Relaxed structures from a DFT study of these cases:
- (1-ethyl-1,4-cyclohexadiene)(ethylbenzene)ruthenium adsorbed on a full inhibitor layer of pyridine (bound by pyridine → C5H4N* + ½ H2; 4.5 per nm²) on bare TiN(100)
- the reaction [C5H4N]* + Ru(PhEt)(Et-chd) → [C5H4N]Ru(PhEt)* + Et-chd (Ru(PhEt)(Et-chd) = (1-ethyl-1,4-cyclohexadiene)(ethylbenzene)ruthenium) at a full inhibitor layer of pyridine (bound by pyridine → C5H4N* + ½ H2; 4.5 per nm²) on bare TiN(100)
- the reaction Ru(PhEt)(Et-chd) → Ru(PhEt)* + Et-chd* (Ru(PhEt)(Et-chd) = (1-ethyl-1,4-cyclohexadiene)(ethylbenzene)ruthenium) at a full inhibitor layer of pyridine (bound by pyridine → C5H4N* + ½ H2; 4.5 per nm²) on bare TiN(100)
- (1-ethyl-1,4-cyclohexadiene)(ethylbenzene)ruthenium adsorbed on a full inhibitor layer of pyridine (bound by pyridine → C5H4N* + ½ H2; 4.5 per nm²), less one molecule per cell, on bare TiN(100)
- the reaction Ru(PhEt)(Et-chd) → Ru(PhEt)* + Et-chd* (Ru(PhEt)(Et-chd) = (1-ethyl-1,4-cyclohexadiene)(ethylbenzene)ruthenium) at a full inhibitor layer of pyridine (bound by pyridine → C5H4N* + ½ H2; 4.5 per nm²), less one molecule per cell, on bare TiN(100)
- the reaction [C5H4N]* + Ru(PhEt)(Et-chd) → [C5H4N]Ru(PhEt)* + Et-chd (Ru(PhEt)(Et-chd) = (1-ethyl-1,4-cyclohexadiene)(ethylbenzene)ruthenium) at a full inhibitor layer of pyridine (bound by pyridine → C5H4N* + ½ H2; 4.5 per nm²), less one molecule per cell, on bare TiN(100)

They can include metastable forms and reference structures, such as a clean host or a free molecule. Learned potentials proposed many of the starting structures, and made any amorphous part.

A slab (C51H50N87RuTi80), relaxed in r2SCAN+rVV10 with the first 80 atoms held:
269
Lattice="13.3585 0 0 0 13.3585 0 0 0 32.5" pbc="T T F"
N 0 0 6
N 6.679 0 6
Ti 4.676 0.668 6
Ti 11.355 0.668 6
N 2.672 1.336 6
N 9.351 1.336 6
Ti 0.668 2.004 6
Ti 7.347 2.004 6
N 5.343 2.672 6
N 12.023 2.672 6
Ti 3.34 3.34 6
Ti 10.019 3.34 6
N 1.336 4.008 6
N 8.015 4.008 6
Ti 6.011 4.676 6
Ti 12.691 4.676 6
N 4.008 5.343 6
N 10.687 5.343 6
Ti 2.004 6.011 6
Ti 8.683 6.011 6
N 0 6.679 6
N 6.679 6.679 6
Ti 4.676 7.347 6
Ti 11.355 7.347 6
N 2.672 8.015 6
N 9.351 8.015 6
Ti 0.668 8.683 6
Ti 7.347 8.683 6
N 5.343 9.351 6
N 12.023 9.351 6
Ti 3.34 10.019 6
Ti 10.019 10.019 6
N 1.336 10.687 6
N 8.015 10.687 6
Ti 6.011 11.355 6
Ti 12.691 11.355 6
N 4.008 12.023 6
N 10.687 12.023 6
Ti 2.004 12.691 6
Ti 8.683 12.691 6
Ti 0 0 8.112
Ti 6.679 0 8.112
N 4.676 0.668 8.112
N 11.355 0.668 8.112
Ti 2.672 1.336 8.112
Ti 9.351 1.336 8.112
N 0.668 2.004 8.112
N 7.347 2.004 8.112
Ti 5.343 2.672 8.112
Ti 12.023 2.672 8.112
N 3.34 3.34 8.112
N 10.019 3.34 8.112
Ti 1.336 4.008 8.112
Ti 8.015 4.008 8.112
N 6.011 4.676 8.112
N 12.691 4.676 8.112
Ti 4.008 5.343 8.112
Ti 10.687 5.343 8.112
N 2.004 6.011 8.112
N 8.683 6.011 8.112
Ti 0 6.679 8.112
Ti 6.679 6.679 8.112
N 4.676 7.347 8.112
N 11.355 7.347 8.112
Ti 2.672 8.015 8.112
Ti 9.351 8.015 8.112
N 0.668 8.683 8.112
N 7.347 8.683 8.112
Ti 5.343 9.351 8.112
Ti 12.023 9.351 8.112
N 3.34 10.019 8.112
N 10.019 10.019 8.112
Ti 1.336 10.687 8.112
Ti 8.015 10.687 8.112
N 6.011 11.355 8.112
N 12.691 11.355 8.112
Ti 4.008 12.023 8.112
Ti 10.687 12.023 8.112
N 2.004 12.691 8.112
N 8.683 12.691 8.112
Ti 4.68 0.657 10.237
Ti 11.37 0.674 10.228
Ti 7.33 2.004 10.229
Ti 10.025 3.35 10.236
N 8.023 4.013 10.245
Ti 6.03 4.667 10.228
Ti 12.717 4.672 10.229
N 10.688 5.348 10.249
Ti 1.979 6.009 10.237
Ti 8.657 6.035 10.223
N 6.67 6.675 10.243
N 13.354 6.677 10.24
Ti 4.673 7.338 10.238
Ti 11.355 7.346 10.234
N 2.677 8.007 10.248
N 9.354 8.026 10.249
Ti 0.682 8.647 10.207
Ti 7.354 8.678 10.241
N 12.017 9.354 10.239
Ti 3.344 10.012 10.23
Ti 9.987 10.043 10.223
N 1.334 10.689 10.234
Ti 6.026 11.373 10.247
Ti 12.667 11.376 10.216
N 4.008 12.017 10.248
N 10.681 12.033 10.244
Ti 2.007 12.727 10.232
Ti 8.682 12.672 10.241
N 6.685 0.001 10.253
N 13.356 0 10.253
N 2.673 1.332 10.26
N 9.351 1.336 10.252
Ti 0.659 1.992 10.256
N 5.338 2.668 10.252
N 12.028 2.679 10.251
Ti 3.328 3.303 10.258
N 1.34 3.995 10.261
N 4.001 5.328 10.257
N 5.345 9.352 10.257
N 8.005 10.683 10.26
N 4.688 0.659 12.235
Ti 9.358 1.349 12.24
Ti 3.999 5.33 12.244
Ti 10.693 5.358 12.236
Ti 5.328 9.341 12.249
Ti 12.02 9.352 12.216
Ti 1.342 10.682 12.206
N 11.341 0.708 12.292
N 0.686 1.962 12.32
N 7.393 2.04 12.263
N 5.984 4.644 12.291
N 12.68 4.72 12.28
N 2.016 5.976 12.311
N 8.718 6.043 12.27
N 7.306 8.648 12.287
N 0.65 8.722 12.251
N 10.046 10.043 12.292
N 12.706 11.317 12.27
N 1.962 12.661 12.295
Ti 6.694 0.004 12.426
Ti 5.348 2.662 12.368
Ti 12.019 2.687 12.421
N 3.339 3.328 12.448
N 10.024 3.355 12.417
Ti 1.332 3.986 12.386
Ti 8.032 4.033 12.354
Ti 0.006 6.696 12.409
Ti 6.659 6.663 12.41
N 4.667 7.332 12.416
N 11.354 7.358 12.41
Ti 2.664 8.005 12.36
Ti 9.356 8.034 12.361
N 3.328 10.014 12.402
Ti 7.994 10.673 12.439
N 6.01 11.345 12.427
Ti 4.003 12.006 12.354
Ti 10.675 12.02 12.412
N 8.684 12.699 12.415
Ti 13.329 13.341 12.381
Ti 2.684 1.305 12.454
C 6.503 0.87 14.445
N 5.793 2.044 14.423
N 7.809 4.776 14.425
N 1.941 7.772 14.436
N 9.061 8.715 14.442
N 3.679 12.606 14.408
C 3.136 0.503 14.499
C 12.734 3.114 14.464
N 0.609 3.718 14.459
C 7.044 5.918 14.454
C 0.692 7.204 14.452
C 8.26 9.831 14.476
C 11.404 12.336 14.455
N 12.632 12.943 14.457
H 4.445 10.915 15.304
H 8.971 3.395 15.422
H 5.027 3.675 15.419
H 10.128 7.263 15.444
H 3.493 8.681 15.448
H 0.861 0.342 15.519
C 5.599 2.757 15.534
C 8.355 4.282 15.54
H 2.147 4.621 15.502
C 4.009 11.893 15.491
C 1.181 4.13 15.595
C 9.487 8.132 15.566
C 2.499 8.253 15.554
C 13.265 13.202 15.604
C 7.086 0.49 15.659
H 11.153 2.407 15.729
C 12.111 2.918 15.701
C 6.73 6.452 15.706
H 12.406 6.672 15.722
C 0.025 7.143 15.681
C 7.762 10.219 15.726
H 9.872 11.511 15.699
C 10.84 11.993 15.687
H 7.712 12.964 15.683
C 2.988 1.029 15.791
H 6.1 7.337 15.755
H 7.053 11.039 15.774
H 2.586 2.03 15.906
C 6.896 1.233 16.817
C 6.117 2.38 16.76
C 0.583 3.968 16.834
C 8.133 4.841 16.789
C 0.586 7.662 16.84
C 1.853 8.233 16.778
C 9.115 8.575 16.825
C 3.828 12.367 16.776
C 12.746 12.86 16.842
C 3.315 0.293 16.921
C 12.702 3.34 16.885
C 7.265 5.922 16.876
C 8.192 9.609 16.901
C 11.504 12.241 16.883
H 4.602 4.968 17.24
H 5.954 3.002 17.629
H 4.1 11.757 17.628
H 1.081 4.335 17.724
H 8.598 4.409 17.666
H 9.497 8.079 17.708
H 2.327 8.66 17.652
H 13.311 13.084 17.739
H 7.358 0.929 17.753
H 12.204 3.183 17.836
H 7.02 6.353 17.842
H 0.047 7.624 17.782
H 11.058 11.953 17.83
H 3.172 0.711 17.914
H 7.821 9.946 17.865
C 4.052 4.971 18.173
H 3.857 2.813 18.266
H 4.186 7.109 18.436
H 1.136 1.901 18.775
C 3.628 3.748 18.763
C 3.82 6.177 18.845
H 7.115 3.419 19.278
H 7.961 5.705 19.798
C 1.031 1.996 19.857
H 0.254 2.74 20.047
C 2.862 3.72 19.967
C 3.149 6.154 20.1
C 6.821 3.918 20.195
H 0.688 1.039 20.253
H 3.108 1.643 20.329
Ru 4.839 4.762 20.302
C 2.352 2.414 20.505
C 2.614 4.941 20.619
C 7.561 5.156 20.652
H 3.01 7.076 20.651
H 5.753 2.204 21.011
C 6.061 3.232 21.176
H 6.337 6.984 21.192
H 8.402 4.962 21.341
C 6.398 5.901 21.268
H 2.23 2.494 21.588
H 2.073 4.95 21.559
C 5.635 5.224 22.255
C 6.078 3.806 22.575
H 4.43 6.897 22.814
H 7.047 3.73 23.098
H 5.328 3.317 23.201
C 4.808 5.972 23.262
H 3.935 5.373 23.542
H 6.475 6.932 24.269
C 5.619 6.302 24.518
H 6 5.392 24.985
H 5.011 6.828 25.256
